Relaxed structures from a DFT study of Hf(NEtMe)4 adsorbed on a free monolayer of h-BN

They can include metastable forms and reference structures, such as a clean host or a free molecule. Learned potentials proposed many of the starting structures, and made any amorphous part.

A slab (B25C12H32HfN29), relaxed in r2SCAN+rVV10 with the first atom held:
99
Lattice="12.5026 0 0 -6.2513 10.8276 0 0 0 24" pbc="T T F"
B 0 1.444 5.028
N 1.25 0.722 5.031
N 3.75 0.722 4.98
N 6.25 0.722 4.974
N 8.751 0.723 5.027
N 11.251 0.723 5.048
B 2.5 1.444 5.003
B 5 1.444 4.969
B 7.501 1.444 4.999
B 10.001 1.445 5.03
N -0.001 2.887 4.995
N 2.5 2.888 4.998
N 5 2.888 4.962
N 7.5 2.888 4.99
N 10.001 2.888 4.999
B -1.252 3.609 4.986
B 1.249 3.609 5.001
B 3.75 3.609 4.989
B 6.25 3.61 4.975
B 8.751 3.609 4.994
N -1.252 5.053 4.969
N 1.249 5.053 5.008
N 3.75 5.053 5.011
N 6.25 5.053 4.988
N 8.75 5.053 4.986
B -2.501 5.775 4.986
B -0.002 5.775 4.996
B 2.499 5.775 5.021
B 5 5.775 5.014
B 7.5 5.775 5.001
N -2.502 7.219 5.003
N -0.001 7.219 5.012
N 2.499 7.219 5.036
N 5 7.219 5.042
N 7.5 7.219 5.027
B -3.752 7.94 5.022
B -1.252 7.94 5.008
B 1.249 7.941 5.023
B 3.749 7.941 5.048
B 6.25 7.94 5.044
N -3.751 9.384 5.028
N -1.251 9.385 5.005
N 1.249 9.384 5.015
B -5.002 10.106 5.041
B -2.502 10.107 5.004
B -0.001 10.107 4.996
B 2.499 10.107 5.035
N 3.749 9.385 5.058
N 6.25 9.384 5.057
B 5 10.106 5.058
H -0.963 3.689 7.449
H 5.167 2.165 7.616
H 0.833 10.721 7.554
H 4.95 0.412 7.72
H 7.085 3.936 7.667
H -2.919 5.278 7.688
H 7.157 5.686 7.917
H 11.181 1.214 8.003
H -1.356 6.059 7.973
C 4.901 1.344 8.285
H 2.417 10.799 8.306
C -1.382 3.953 8.433
C 6.813 4.738 8.364
H 5.714 4.77 8.398
C -2.054 5.31 8.354
C 7.597 0.01 8.517
H 3.863 1.481 8.601
N 10.235 2.907 8.89
C 10.92 1.631 8.988
H -0.511 4.016 9.11
H 1.091 9.956 9.128
N 7.248 1.244 9.188
H -2.405 5.635 9.336
H 10.292 0.881 9.494
C 5.825 1.325 9.499
H -0.657 1.71 9.579
N 7.429 4.511 9.659
Hf 8.453 2.77 9.859
H 5.65 2.239 10.078
H 7.632 6.545 10.114
H 5.533 0.486 10.154
H 5.166 6.078 10.221
C 7.265 5.616 10.583
C 5.828 5.832 11.052
H -1.683 3.62 11.351
H 5.447 4.929 11.535
H 7.901 5.427 11.453
N 8.996 2.668 11.835
H 5.778 6.653 11.77
H 7.009 0.754 11.967
C 10.288 3.218 12.217
H 6.31 2.346 12.297
C 6.959 1.562 12.698
H 10.932 2.453 12.677
C 8.339 2.109 12.999
H -2.325 4.029 12.952
H 8.963 1.311 13.436
H 6.491 1.178 13.606
H 8.261 2.884 13.779

A slab (B25C12H32HfN29), relaxed in r2SCAN+rVV10 with the first atom held:
99
Lattice="12.5026 0 0 -6.2513 10.8276 0 0 0 24" pbc="T T F"
B 0 1.444 5.028
N 1.25 0.722 5.024
N 3.751 0.722 4.984
N 6.251 0.723 4.979
N 8.751 0.723 5.001
N 11.252 0.723 5.03
B 2.5 1.444 5.006
B 5.001 1.445 4.986
B 7.5 1.444 4.992
B 10.002 1.444 5.008
N -0.001 2.888 5.022
N 2.5 2.887 5.011
N 5 2.888 4.994
N 7.502 2.888 5
N 10.002 2.888 4.995
B -1.251 3.61 5.003
B 1.25 3.609 5.021
B 3.751 3.609 5.006
B 6.25 3.609 5.01
B 8.751 3.611 4.991
N -1.251 5.053 4.993
N 1.25 5.053 5.027
N 3.75 5.053 5.016
N 6.25 5.053 5.016
N 8.751 5.053 4.984
B -2.501 5.775 4.992
B -0.001 5.775 5.016
B 2.5 5.775 5.029
B 5.001 5.775 5.021
B 7.501 5.774 5.006
N -2.501 7.219 5.001
N -0.001 7.219 5.024
N 2.5 7.219 5.038
N 5 7.219 5.031
N 7.501 7.218 5.008
B -3.752 7.941 5.006
B -1.251 7.941 5.011
B 1.25 7.941 5.031
B 3.75 7.941 5.038
B 6.251 7.941 5.025
N -3.751 9.384 5.011
N -1.251 9.384 5.005
N 1.25 9.385 5.022
N 3.75 9.385 5.038
N 6.251 9.384 5.034
B -5.001 10.106 5.024
B -2.501 10.106 4.999
B -0.001 10.107 5.002
B 2.5 10.107 5.022
B 5.001 10.106 5.036
H 3.924 1.81 7.469
H 8.618 2.063 7.518
H 8.625 6.424 7.473
H 5.612 0.183 7.641
H 9.899 4.27 7.607
H 4.34 4.284 7.731
H 6.161 6.45 7.71
H 10.28 1.988 8.109
H -1.646 5.653 8.142
H 9.21 0.575 8.243
C 9.25 1.67 8.329
H 2.726 3.798 8.255
C 4.212 2.246 8.439
C -2.516 5.037 8.379
C 8.741 5.897 8.433
C 3.791 3.7 8.474
C 5.906 0.612 8.611
N 5.629 2.042 8.669
N 7.522 5.17 8.74
C 6.396 6.09 8.724
H 6.966 0.399 8.762
H 5.493 5.625 9.125
H 3.632 1.686 9.193
H -3.62 6.693 9.185
H -2.337 4.533 9.332
H 6.602 6.975 9.345
H 5.344 0.061 9.384
Hf 7.108 3.28 9.447
H 3.968 4.133 9.463
N 8.789 2.169 9.609
H 3.637 10.488 10.228
H 10.66 2.038 10.543
C 9.609 1.764 10.733
C 9.531 0.274 11.057
H 2.248 10.813 11.273
N 6.544 3.648 11.359
H 7.019 5.669 11.413
H 5.661 1.747 11.486
H 9.285 2.337 11.607
H 10.144 0.038 11.929
C 5.859 2.616 12.119
C 6.735 4.877 12.112
H 4.891 2.975 12.501
H 5.777 5.182 12.566
H 8.77 4.543 12.769
H 6.444 2.266 12.98
C 7.798 4.785 13.205
H 7.888 5.736 13.734
H 7.556 4.019 13.943

A slab (B25C12H32HfN29), relaxed in r2SCAN+rVV10 with the first atom held:
99
Lattice="12.5026 0 0 -6.2513 10.8276 0 0 0 24" pbc="T T F"
B 0 1.444 5.028
N 6.251 0.721 4.994
N 8.752 0.722 4.999
N 11.252 0.723 5.022
B 5.002 1.443 5.033
B 7.502 1.444 4.993
B 10.002 1.444 5.007
N 0.001 2.888 5.016
N 7.502 2.888 5.006
N 10.002 2.888 4.999
B -1.25 3.609 5.018
B 1.251 3.609 5.045
B 6.252 3.61 5.042
B 8.753 3.61 5.017
N -1.25 5.053 5.046
N 8.752 5.053 5.048
N 2.501 7.218 5.04
B 1.251 7.94 5.042
N 1.251 9.384 5.027
N 3.751 9.384 5.045
B 0 10.106 5.024
B 2.501 10.106 5.021
N 1.25 0.722 5.054
N 3.751 0.722 5.056
B 2.501 1.444 5.058
N 2.501 2.887 5.059
N 5.002 2.887 5.053
B 3.751 3.609 5.066
N 1.251 5.053 5.056
N 3.751 5.053 5.074
N 6.252 5.053 5.069
B -2.501 5.775 5.058
B 0.001 5.775 5.054
B 2.501 5.775 5.06
B 5.001 5.775 5.078
B 7.502 5.775 5.07
N -2.5 7.218 5.078
N 0.001 7.218 5.057
N 5.001 7.219 5.08
N 7.502 7.219 5.088
B -3.751 7.94 5.085
B -1.25 7.94 5.065
B 3.751 7.94 5.057
B 6.251 7.941 5.085
N -3.751 9.384 5.081
N -1.25 9.384 5.056
N 6.251 9.385 5.076
B -5.001 10.106 5.072
B -2.5 10.106 5.064
B 5.001 10.106 5.05
H 6.787 1.896 7.475
H -1.232 2.696 7.474
H 2.412 8.537 7.631
H 7.66 0.404 7.797
H 12.003 0.479 7.76
H 8.893 3.334 7.947
H 1.208 7.307 8.057
H 5.933 0.503 8.169
C 6.878 1.072 8.193
H -2.502 4.701 8.151
H 5.517 3.488 8.384
C 2.055 7.887 8.433
C -1.596 2.777 8.51
C 9.72 3.722 8.546
H 2.856 7.186 8.677
C 11.749 0.574 8.827
N 10.61 1.456 9.025
H -0.758 3.22 9.079
H 5.291 10.396 9.199
H 0.146 0.947 9.342
H 6.831 4.26 9.282
C 5.919 3.668 9.383
H 0.794 9.356 9.362
N 7.216 1.525 9.526
H 9.353 3.866 9.567
C 1.649 8.73 9.639
H 5.183 4.263 9.928
Hf 9.012 0.803 10.14
C 6.197 2.363 10.129
H 4.366 8.238 10.137
N 2.708 9.589 10.136
H 5.252 1.799 10.211
H 1.297 8.067 10.447
C 3.763 8.86 10.813
H 6.515 2.597 11.149
H 4.451 9.554 11.31
H -1.604 2.803 11.427
H 3.356 8.198 11.594
N 9.347 1.515 12.027
H 6.839 0.411 12.243
C 10.358 2.512 12.329
H 1.753 9.968 12.628
H 9.913 3.418 12.768
C 7.568 0.074 12.987
H 11.096 2.134 13.053
C 8.636 1.126 13.231
H 8.171 2.018 13.684
H 0.773 10.691 13.909
H 9.349 0.75 13.984

A slab (B25C12H32HfN29), relaxed in r2SCAN+rVV10 with the first atom held:
99
Lattice="12.5026 0 0 -6.2513 10.8276 0 0 0 24" pbc="T T F"
B 0 1.444 5.028
N 1.249 0.723 5.024
N 3.75 0.724 5.014
N 6.251 0.723 4.967
N 8.751 0.723 5.012
N 11.251 0.723 5.015
B 2.5 1.444 5.038
B 5 1.445 4.995
B 7.5 1.444 4.994
B 10.001 1.445 5.02
N -0.001 2.889 5.043
N 5 2.889 5.014
N 7.5 2.889 5.015
N 10.001 2.889 5.03
B -1.252 3.61 5.035
B 6.249 3.611 5.028
B 8.75 3.611 5.034
N -1.252 5.055 5.033
B -2.502 5.777 5.048
B -0.001 5.777 5.047
B -1.251 7.942 5.047
N -3.751 9.386 5.031
N -1.251 9.386 5.029
N 1.249 9.385 5.031
N 3.75 9.385 5.04
N 6.25 9.386 5.031
B -5.001 10.108 5.028
B -2.502 10.108 5.023
B -0.001 10.108 5.006
B 2.5 10.107 5.026
B 5 10.107 5.026
N 2.499 2.888 5.054
B 1.249 3.61 5.053
B 3.75 3.609 5.056
N 1.249 5.054 5.062
N 3.75 5.054 5.081
N 6.25 5.054 5.06
N 8.751 5.054 5.051
B 2.5 5.776 5.077
B 5 5.776 5.074
B 7.5 5.776 5.061
N -2.502 7.22 5.056
N -0.001 7.22 5.053
N 2.5 7.22 5.072
N 5 7.22 5.071
N 7.501 7.22 5.064
B -3.752 7.943 5.052
B 1.25 7.942 5.054
B 3.75 7.942 5.063
B 6.25 7.942 5.056
H 6.064 2.028 7.417
H 6.169 10.769 7.474
H -0.417 4.781 7.56
H 5.101 0.585 7.664
H -4.694 9.139 7.711
H 1.544 3.32 7.819
H -2.292 9.675 7.913
H 5.191 4.087 8.038
C 5.562 1.427 8.188
C 0.208 0.364 8.445
H -0.038 1.428 8.432
C -0.211 4.34 8.536
H 1.867 4.897 8.525
H 7.391 0.342 8.611
N 1.621 0.155 8.712
H -0.846 3.459 8.659
C 1.266 3.979 8.662
C -4.32 9.566 8.656
N 4.526 2.23 8.818
H -2.649 8.204 8.82
C -2.834 9.279 8.776
C 4.959 3.607 9.002
C 6.616 0.889 9.154
H 5.821 10.712 9.205
H -0.5 5.07 9.294
H 4.178 4.197 9.489
H -4.862 9.03 9.456
Hf 2.735 1.638 9.62
H 5.861 3.684 9.627
H 7.101 1.697 9.705
H -2.414 9.723 9.686
H 6.162 0.21 9.88
N 1.625 3.313 9.904
H 1.863 5.094 11.022
C 1.376 4.107 11.087
H 0.308 4.284 11.263
N 3.199 0.963 11.479
H -4.771 10.584 11.488
H 5.078 1.831 11.596
H 1.771 3.592 11.963
C 2.325 0.008 12.137
C 4.414 1.236 12.23
H 4.943 0.29 12.435
H -3.396 9.899 12.369
H 1.907 0.389 13.077
H 3.695 2.93 13.374
C 4.191 1.972 13.548
H 5.146 2.166 14.04
H 3.577 1.393 14.239

The free adsorbate (C12H32HfN4), relaxed in r2SCAN+rVV10:
49
C12H32HfN4
Hf 0.389 -0.098 -0.007
C -2.996 -1.491 -1.981
C -2.239 -1.491 -0.654
N -0.791 -1.567 -0.78
C -0.334 -2.787 -1.415
H -2.644 -0.685 -2.628
H -2.872 -2.434 -2.514
H -4.064 -1.349 -1.806
H -2.607 -2.327 -0.036
H -2.489 -0.574 -0.106
H 0.756 -2.847 -1.378
H -0.736 -3.678 -0.908
H -0.622 -2.854 -2.471
C -1.985 2.742 1.535
C -0.653 2.728 0.79
N -0.556 1.688 -0.221
C -1.297 1.989 -1.429
H -2.13 1.791 2.054
H -2.825 2.891 0.855
H -2.01 3.545 2.275
H -0.482 3.712 0.325
H 0.152 2.586 1.518
H -2.377 2.097 -1.254
H -1.174 1.185 -2.162
H -0.942 2.917 -1.901
C -1.099 -1.856 2.653
C 0.143 -1.095 3.075
N 0.722 -0.323 1.997
C 1.869 0.44 2.46
H -0.876 -2.549 1.839
H -1.875 -1.17 2.304
H -1.503 -2.425 3.491
H -0.111 -0.423 3.912
H 0.889 -1.801 3.477
H 2.323 1.006 1.637
H 2.654 -0.208 2.877
H 1.589 1.163 3.241
C 2.106 1.783 -2.457
C 2.94 0.655 -1.883
N 2.206 -0.164 -0.944
C 3.014 -1.273 -0.469
H 2.697 2.382 -3.152
H 1.733 2.437 -1.666
H 1.243 1.389 -2.999
H 3.84 1.071 -1.398
H 3.314 0.024 -2.707
H 3.942 -0.931 0.013
H 3.297 -1.955 -1.285
H 2.47 -1.867 0.278
